Relaxed structures from a DFT study of interstitial C next to interstitial C in C (Fd-3m)

They can include metastable forms, forms that only their symmetry keeps from distorting, and reference structures, such as a clean host or a free molecule. Many lattices were held, and may come from another functional. Learned potentials proposed many of the starting structures, and made any amorphous part.

A supercell with the defect (98 C atoms, charge +1, net moment 1 μB), relaxed in r2SCAN:
98
Lattice="-7.1196 3.5598 3.5598 -7.1196 -5.3397 1.7799 0 1.7799 8.8994" pbc="T T T"
C -4.033 -2.287 1.27
C -2.26 -0.457 1.324
C -3.171 -1.421 2.135
C -4.911 -3.14 2.215
C -3.56 1.366 2.192
C -1.301 0.478 2.258
C -4.284 -0.664 2.869
C -7.563 -4.013 3.119
C -5.832 -2.272 3.1
C -7.562 -0.437 3.112
C -3.56 0.414 3.147
C -5.819 1.301 3.082
C -6.678 -3.123 4.008
C -4.955 -1.384 3.978
C -8.408 -1.288 4.02
C -6.676 0.453 4.001
C -8.462 2.225 4.006
C -4.859 2.236 4.016
C -2.836 0.693 4.224
C -9.956 -2.896 4.251
C -7.482 -2.162 4.919
C -4.004 -2.215 4.882
C -9.329 -0.42 4.905
C -5.755 -0.421 4.876
C -2.165 -0.416 4.944
C -7.565 1.344 4.893
C -5.778 3.114 4.894
C -11.068 -2.139 4.985
C -3.948 1.426 4.98
C -9.055 -3.817 5.08
C -13.794 -1.344 5.787
C -6.625 -1.293 5.789
C -3.117 -1.322 5.775
C -8.456 0.466 5.786
C -4.861 0.458 5.773
C -1.289 0.46 5.832
C -6.674 2.226 5.776
C -3.086 2.29 5.847
C -8.269 -2.994 5.905
C -10.206 -1.273 5.85
C -7.482 -3.98 6.736
C -9.29 -2.164 6.735
C -5.757 -2.221 6.679
C -3.994 -0.453 6.658
C -11.121 -0.421 6.699
C -7.554 -0.424 6.672
C -9.379 1.348 6.662
C -5.783 1.334 6.653
C -2.209 1.346 6.7
C -7.562 3.12 6.667
C -6.685 0.447 7.545
C -3.118 0.42 7.541
C -8.484 2.244 7.541
C -4.911 2.214 7.54
C -6.625 -3.112 7.607
C -12.01 -1.328 7.572
C -8.435 -1.301 7.599
C -4.887 -1.349 7.551
C -10.245 0.461 7.574
C -6.678 4.008 7.557
C -5.805 -0.479 8.42
C -7.614 1.332 8.412
C -4.034 1.27 8.392
C -5.831 3.1 8.408
C -11.121 -2.2 8.478
C -7.554 -2.227 8.475
C -12.898 -0.446 8.454
C -9.352 -0.431 8.468
C -6.686 -1.356 9.347
C -12.009 0.446 9.346
C -8.483 0.44 9.34
C -4.95 0.384 9.284
C -3.171 2.133 9.259
C -6.758 2.2 9.283
C -8.456 -3.114 9.366
C -10.245 -1.327 9.361
C -4.284 2.866 10.016
C -5.971 1.214 10.115
C -9.379 -2.238 10.247
C -5.783 -2.246 10.233
C -11.123 -0.458 10.244
C -7.615 -0.487 10.23
C -9.35 1.334 10.232
C -7.562 3.111 10.242
C -5.184 2.037 10.939
C -12.074 -1.364 11.076
C -8.484 -1.359 11.143
C -10.236 0.435 11.138
C -6.758 0.382 11.1
C -8.461 2.225 11.125
C -6.677 4 11.132
C -12.875 -0.464 12.038
C -9.284 -0.396 12.042
C -11.114 1.319 12.005
C -9.349 3.108 12.007
C -7.565 4.893 12.023
C -11.98 0.432 12.917
C -10.238 2.2 12.88

A supercell with the defect (98 C atoms, charge +1, net moment 1 μB), relaxed in HSE06:
98
Lattice="-7.1196 3.5598 3.5598 -7.1196 -5.3397 1.7799 0 1.7799 8.8994" pbc="T T T"
C -4.034 -2.286 1.27
C -2.261 -0.454 1.326
C -3.171 -1.42 2.136
C -4.91 -3.14 2.215
C -3.56 1.366 2.192
C -1.303 0.478 2.258
C -4.286 -0.665 2.868
C -7.563 -4.013 3.119
C -5.832 -2.272 3.1
C -7.561 -0.436 3.111
C -3.56 0.414 3.147
C -5.817 1.301 3.082
C -6.678 -3.124 4.008
C -4.956 -1.385 3.978
C -8.407 -1.288 4.02
C -6.676 0.453 4.001
C -8.462 2.226 4.006
C -4.859 2.234 4.014
C -2.834 0.694 4.225
C -9.954 -2.895 4.252
C -7.482 -2.162 4.919
C -4.004 -2.215 4.882
C -9.329 -0.42 4.905
C -5.756 -0.421 4.877
C -2.164 -0.417 4.944
C -7.565 1.344 4.893
C -5.778 3.114 4.893
C -11.068 -2.14 4.984
C -3.949 1.425 4.979
C -9.056 -3.819 5.079
C -13.794 -1.344 5.787
C -10.206 -1.274 5.85
C -6.625 -1.293 5.789
C -3.116 -1.322 5.775
C -8.456 0.466 5.786
C -4.861 0.458 5.773
C -1.289 0.46 5.831
C -6.674 2.226 5.776
C -3.086 2.29 5.847
C -8.269 -2.994 5.905
C -7.483 -3.981 6.736
C -9.29 -2.165 6.734
C -5.758 -2.221 6.679
C -3.994 -0.453 6.659
C -11.121 -0.421 6.699
C -7.554 -0.425 6.672
C -9.378 1.347 6.662
C -5.783 1.334 6.654
C -2.21 1.345 6.699
C -7.563 3.119 6.667
C -6.685 0.447 7.545
C -3.118 0.42 7.541
C -8.483 2.243 7.542
C -4.91 2.214 7.54
C -6.625 -3.111 7.607
C -12.01 -1.329 7.571
C -8.435 -1.301 7.599
C -4.887 -1.349 7.552
C -10.245 0.46 7.574
C -6.678 4.008 7.556
C -5.805 -0.479 8.42
C -7.614 1.331 8.412
C -4.034 1.27 8.393
C -5.831 3.099 8.408
C -11.121 -2.2 8.478
C -7.555 -2.227 8.474
C -12.899 -0.446 8.454
C -9.352 -0.431 8.468
C -6.685 -1.355 9.347
C -12.009 0.446 9.346
C -8.482 0.441 9.341
C -4.949 0.385 9.286
C -3.171 2.134 9.261
C -6.757 2.2 9.283
C -8.456 -3.114 9.366
C -10.245 -1.327 9.361
C -4.286 2.865 10.015
C -5.971 1.214 10.114
C -9.379 -2.238 10.246
C -5.783 -2.246 10.233
C -11.124 -0.458 10.244
C -7.615 -0.487 10.23
C -9.35 1.334 10.233
C -7.561 3.111 10.243
C -5.183 2.038 10.941
C -12.075 -1.363 11.075
C -8.483 -1.359 11.143
C -10.235 0.435 11.137
C -6.757 0.382 11.101
C -8.46 2.225 11.125
C -6.677 4 11.132
C -12.876 -0.464 12.037
C -9.283 -0.395 12.041
C -11.114 1.319 12.005
C -9.349 3.108 12.008
C -7.565 4.893 12.023
C -11.98 0.432 12.917
C -10.238 2.201 12.88

A supercell with the defect (98 C atoms, charge +1, net moment 1 μB), relaxed in PBEsol:
98
Lattice="-7.1196 3.5598 3.5598 -7.1196 -5.3397 1.7799 0 1.7799 8.8994" pbc="T T T"
C -4.034 -2.288 1.268
C -2.26 -0.455 1.326
C -3.17 -1.422 2.134
C -4.911 -3.14 2.215
C -3.56 1.366 2.192
C -1.305 0.477 2.256
C -4.285 -0.671 2.869
C -7.564 -4.014 3.118
C -5.833 -2.272 3.099
C -7.559 -0.436 3.111
C -3.56 0.414 3.148
C -5.815 1.303 3.084
C -6.68 -3.124 4.009
C -4.956 -1.386 3.981
C -8.407 -1.288 4.021
C -6.675 0.453 4.002
C -8.461 2.225 4.006
C -4.86 2.234 4.014
C -2.834 0.693 4.231
C -9.954 -2.889 4.251
C -7.483 -2.162 4.917
C -4.004 -2.215 4.883
C -9.329 -0.42 4.905
C -5.755 -0.421 4.877
C -2.164 -0.419 4.946
C -7.565 1.344 4.893
C -5.778 3.114 4.894
C -11.069 -2.138 4.985
C -3.95 1.427 4.981
C -9.056 -3.822 5.075
C -13.794 -1.344 5.786
C -6.625 -1.292 5.79
C -3.116 -1.323 5.776
C -8.456 0.466 5.787
C -4.86 0.458 5.773
C -1.288 0.46 5.832
C -6.675 2.226 5.776
C -3.086 2.29 5.848
C -8.27 -2.992 5.907
C -10.206 -1.272 5.851
C -7.483 -3.982 6.737
C -9.291 -2.164 6.734
C -5.758 -2.221 6.679
C -3.994 -0.454 6.659
C -11.122 -0.42 6.7
C -7.554 -0.425 6.672
C -9.378 1.347 6.662
C -5.783 1.334 6.653
C -2.209 1.346 6.699
C -7.564 3.119 6.666
C -6.685 0.447 7.545
C -3.117 0.419 7.541
C -8.485 2.243 7.541
C -4.911 2.214 7.54
C -6.625 -3.111 7.608
C -12.011 -1.328 7.571
C -8.434 -1.3 7.6
C -4.887 -1.349 7.551
C -10.245 0.461 7.574
C -6.68 4.008 7.555
C -5.805 -0.48 8.419
C -7.614 1.331 8.411
C -4.034 1.269 8.392
C -5.832 3.099 8.407
C -11.122 -2.199 8.478
C -7.555 -2.227 8.474
C -12.9 -0.446 8.454
C -9.352 -0.431 8.468
C -6.685 -1.355 9.347
C -12.009 0.446 9.346
C -8.482 0.441 9.341
C -4.949 0.384 9.285
C -3.17 2.133 9.259
C -6.756 2.201 9.283
C -8.456 -3.114 9.366
C -10.245 -1.326 9.361
C -4.286 2.866 10.008
C -5.97 1.212 10.112
C -9.379 -2.238 10.246
C -5.784 -2.246 10.232
C -11.124 -0.457 10.243
C -7.615 -0.488 10.229
C -9.35 1.334 10.233
C -7.559 3.111 10.244
C -5.183 2.041 10.944
C -12.075 -1.361 11.073
C -8.485 -1.359 11.143
C -10.235 0.435 11.136
C -6.757 0.382 11.102
C -8.459 2.225 11.125
C -6.676 4.001 11.133
C -12.874 -0.464 12.038
C -9.283 -0.394 12.038
C -11.114 1.319 12.005
C -9.347 3.108 12.008
C -7.565 4.893 12.023
C -11.98 0.432 12.917
C -10.237 2.2 12.879

A supercell with the defect (98 C atoms, charge +1, net moment 1 μB), relaxed in RPBE:
98
Lattice="-7.1196 3.5598 3.5598 -7.1196 -5.3397 1.7799 0 1.7799 8.8994" pbc="T T T"
C -4.034 -2.288 1.269
C -2.26 -0.455 1.325
C -3.17 -1.422 2.135
C -4.911 -3.14 2.215
C -3.56 1.366 2.192
C -1.305 0.476 2.256
C -4.285 -0.671 2.869
C -7.564 -4.014 3.118
C -5.833 -2.273 3.099
C -7.56 -0.436 3.111
C -3.56 0.413 3.148
C -5.815 1.303 3.084
C -6.68 -3.124 4.009
C -4.956 -1.386 3.981
C -8.407 -1.287 4.02
C -6.675 0.453 4.002
C -8.461 2.225 4.006
C -4.86 2.234 4.014
C -2.835 0.693 4.231
C -9.955 -2.889 4.251
C -7.483 -2.162 4.917
C -4.004 -2.215 4.883
C -9.328 -0.42 4.905
C -5.755 -0.421 4.877
C -2.164 -0.42 4.946
C -7.565 1.344 4.893
C -5.778 3.114 4.894
C -11.07 -2.138 4.985
C -3.951 1.426 4.981
C -9.056 -3.821 5.076
C -13.794 -1.344 5.786
C -6.625 -1.292 5.79
C -3.116 -1.323 5.776
C -8.456 0.466 5.787
C -4.861 0.458 5.773
C -1.288 0.46 5.832
C -6.675 2.226 5.776
C -3.086 2.291 5.848
C -8.269 -2.993 5.907
C -10.206 -1.272 5.851
C -7.483 -3.982 6.737
C -9.291 -2.164 6.734
C -5.758 -2.221 6.679
C -3.994 -0.454 6.659
C -11.122 -0.42 6.7
C -7.554 -0.425 6.672
C -9.378 1.347 6.662
C -5.784 1.334 6.653
C -2.209 1.346 6.699
C -7.564 3.119 6.666
C -6.685 0.447 7.545
C -3.117 0.419 7.541
C -8.485 2.243 7.541
C -4.911 2.214 7.54
C -6.625 -3.111 7.608
C -12.012 -1.328 7.571
C -8.434 -1.3 7.6
C -4.887 -1.349 7.551
C -10.245 0.461 7.574
C -6.68 4.008 7.555
C -5.805 -0.48 8.419
C -7.614 1.331 8.411
C -4.034 1.269 8.392
C -5.832 3.099 8.407
C -11.122 -2.199 8.478
C -7.555 -2.227 8.474
C -12.9 -0.446 8.454
C -9.352 -0.431 8.468
C -6.685 -1.355 9.347
C -12.009 0.446 9.346
C -8.482 0.441 9.341
C -4.948 0.384 9.285
C -3.169 2.133 9.258
C -6.757 2.201 9.283
C -8.456 -3.114 9.366
C -10.245 -1.326 9.361
C -4.285 2.866 10.008
C -5.97 1.212 10.113
C -9.379 -2.238 10.246
C -5.784 -2.246 10.233
C -11.123 -0.457 10.243
C -7.615 -0.488 10.229
C -9.35 1.334 10.233
C -7.559 3.111 10.244
C -5.184 2.041 10.944
C -12.075 -1.361 11.073
C -8.485 -1.359 11.143
C -10.235 0.435 11.136
C -6.757 0.382 11.102
C -8.459 2.225 11.125
C -6.675 4.001 11.133
C -12.874 -0.463 12.038
C -9.284 -0.394 12.038
C -11.114 1.319 12.005
C -9.347 3.108 12.008
C -7.565 4.893 12.023
C -11.981 0.433 12.917
C -10.237 2.2 12.879

A supercell with the defect (218 C atoms, charge +1, net moment 1 μB), relaxed in r2SCAN:
218
Lattice="0 0 10.6793 0 -10.6793 0 10.6793 0 0" pbc="T T T"
C 3.915 -10.271 0.373
C 7.513 -10.321 0.36
C 0.44 -10.232 0.446
C 2.216 -8.456 0.438
C 5.715 -8.489 0.387
C 4.006 -6.686 0.445
C 2.219 -4.904 0.443
C 5.781 -4.913 0.438
C 0.432 -3.117 0.444
C 3.98 -3.146 0.426
C 7.551 -3.147 0.413
C 2.191 -1.354 0.426
C 5.726 -1.401 0.379
C 9.334 -1.334 0.446
C 9.343 -8.453 0.47
C 0.449 -6.67 0.452
C 7.569 -6.683 0.467
C 9.346 -4.892 0.45
C 6.386 -9.59 1.119
C 4.701 -0.569 1.211
C 3.087 -9.358 1.313
C 10.251 -9.331 1.347
C 1.344 -7.558 1.337
C 4.896 -7.589 1.334
C 3.116 -5.794 1.333
C 6.68 -5.791 1.34
C 10.258 -5.758 1.344
C 1.324 -4.01 1.334
C 4.88 -4.031 1.321
C 8.449 -4.006 1.331
C 3.059 -2.272 1.316
C 6.641 -2.291 1.269
C 10.223 -2.221 1.337
C 1.321 -0.45 1.33
C 8.421 -0.453 1.327
C 8.524 -7.506 1.369
C 5.491 -10.428 2.031
C 7.513 -1.42 2.138
C 2.212 -10.241 2.218
C 7.12 -9.311 2.191
C 3.988 -8.467 2.211
C 0.472 -8.433 2.238
C 2.234 -6.671 2.226
C 5.811 -6.684 2.231
C 9.405 -6.618 2.246
C 0.455 -4.879 2.229
C 4.003 -4.911 2.22
C 7.57 -4.891 2.229
C 2.2 -3.138 2.217
C 5.761 -3.15 2.204
C 9.335 -3.106 2.224
C 3.915 -1.407 2.189
C 0.44 -1.334 2.227
C 9.397 -10.187 2.272
C 7.853 -8.238 2.47
C 6.386 -0.661 2.869
C 7.12 -10.268 3.149
C 4.842 -9.392 3.067
C 1.348 -9.338 3.121
C 3.12 -7.566 3.113
C 1.359 -5.762 3.123
C 4.904 -5.793 3.116
C 8.478 -5.75 3.135
C 3.105 -4.02 3.111
C 6.669 -4.009 3.11
C 10.236 -3.988 3.12
C 4.834 -2.282 3.094
C 1.326 -2.229 3.114
C 8.428 -2.216 3.109
C 3.087 -0.467 3.101
C 10.251 -0.433 3.129
C 6.726 -7.48 3.201
C 10.324 -7.492 3.151
C 8.748 -9.151 3.309
C 0.472 -10.221 4.027
C 3.988 -10.248 3.993
C 2.239 -8.449 4.01
C 5.818 -8.446 4.013
C 4.016 -6.679 4.002
C 0.5 -6.627 4.024
C 2.235 -4.89 4.006
C 5.79 -4.893 4.008
C 9.359 -4.868 4.018
C 0.443 -3.105 4.007
C 3.981 -3.141 3.995
C 7.559 -3.109 4
C 5.715 -1.393 3.971
C 2.216 -1.342 4.003
C 9.343 -1.31 4.006
C 9.538 -8.33 4.129
C 7.598 -6.609 4.071
C 7.853 -9.989 4.221
C 3.12 -9.347 4.893
C 4.905 -7.566 4.894
C 1.369 -7.546 4.913
C 3.127 -5.782 4.896
C 6.688 -5.752 4.927
C 10.259 -5.754 4.913
C 1.341 -3.995 4.897
C 4.893 -4.008 4.89
C 8.458 -3.986 4.902
C 3.111 -2.229 4.887
C 6.67 -2.216 4.872
C 10.233 -2.213 4.895
C 1.344 -0.443 4.902
C 4.896 -0.446 4.87
C 6.726 -9.258 4.98
C 10.324 -9.308 4.967
C 8.513 -7.498 4.961
C 8.524 -0.411 4.953
C 2.234 -10.233 5.789
C 5.811 -10.228 5.776
C 9.405 -10.214 5.842
C 4.016 -8.457 5.78
C 0.5 -8.436 5.832
C 2.246 -6.666 5.793
C 5.797 -6.665 5.795
C 9.376 -6.63 5.829
C 0.458 -4.877 5.795
C 4.011 -4.895 5.783
C 7.572 -4.871 5.803
C 2.226 -3.112 5.783
C 5.785 -3.111 5.775
C 9.346 -3.1 5.786
C 0.449 -1.328 5.789
C 4.006 -1.335 5.773
C 7.569 -1.313 5.776
C 7.598 -8.389 5.85
C 1.359 -9.337 6.697
C 4.904 -9.344 6.666
C 8.478 -9.324 6.709
C 3.127 -7.563 6.677
C 6.688 -7.533 6.707
C 10.259 -7.546 6.706
C 1.346 -5.777 6.683
C 4.898 -5.785 6.675
C 8.467 -5.758 6.701
C 3.116 -4.006 6.669
C 6.676 -3.997 6.675
C 10.238 -3.992 6.681
C 1.334 -2.223 6.672
C 4.893 -2.227 6.66
C 8.454 -2.215 6.67
C 3.116 -0.447 6.665
C 6.68 -0.44 6.669
C 10.258 -0.436 6.701
C 4.003 -10.239 7.548
C 5.781 -1.342 7.546
C 0.455 -10.231 7.58
C 7.57 -10.23 7.568
C 2.235 -8.453 7.57
C 5.79 -8.451 7.566
C 9.359 -8.441 7.591
C 0.458 -6.664 7.583
C 4.011 -6.676 7.564
C 7.572 -6.656 7.588
C 2.229 -4.894 7.566
C 5.785 -4.898 7.561
C 9.351 -4.88 7.579
C 0.444 -3.109 7.566
C 4.001 -3.121 7.552
C 7.563 -3.115 7.556
C 2.219 -1.337 7.555
C 9.346 -1.33 7.567
C 3.105 -9.348 8.439
C 4.888 -4.019 8.44
C 3.102 -2.236 8.436
C 6.667 -2.243 8.431
C 4.88 -0.459 8.428
C 1.324 -0.446 8.449
C 6.669 -9.349 8.451
C 10.236 -9.34 8.471
C 1.341 -7.562 8.464
C 4.893 -7.57 8.452
C 8.458 -7.558 8.473
C 3.116 -5.79 8.453
C 6.676 -5.785 8.463
C 10.238 -5.778 8.467
C 1.331 -4.006 8.453
C 8.454 -4.001 8.458
C 10.228 -2.223 8.455
C 8.449 -0.449 8.453
C 5.761 -10.255 9.31
C 2.2 -10.242 9.322
C 3.981 -8.464 9.318
C 2.226 -6.676 9.347
C 5.785 -6.684 9.349
C 0.444 -4.893 9.35
C 4.001 -4.908 9.338
C 7.563 -4.903 9.344
C 2.214 -3.123 9.337
C 5.772 -3.141 9.318
C 9.341 -3.115 9.344
C 3.98 -1.354 9.314
C 7.551 -1.367 9.312
C 0.432 -1.336 9.342
C 9.335 -10.235 9.353
C 0.443 -8.452 9.354
C 7.559 -8.459 9.35
C 9.346 -6.673 9.359
C 4.834 -9.365 10.177
C 8.428 -9.35 10.243
C 1.326 -9.346 10.23
C 3.111 -7.572 10.23
C 6.67 -7.587 10.243
C 10.233 -7.564 10.246
C 1.334 -5.788 10.236
C 4.893 -5.799 10.233
C 8.454 -5.789 10.244
C 3.102 -4.023 10.224
C 6.667 -4.028 10.216
C 10.228 -4.004 10.236
C 4.863 -2.269 10.19
C 1.313 -2.233 10.226
C 8.442 -2.235 10.224
C 3.059 -0.464 10.187
C 6.641 -0.511 10.169
C 10.223 -0.443 10.239
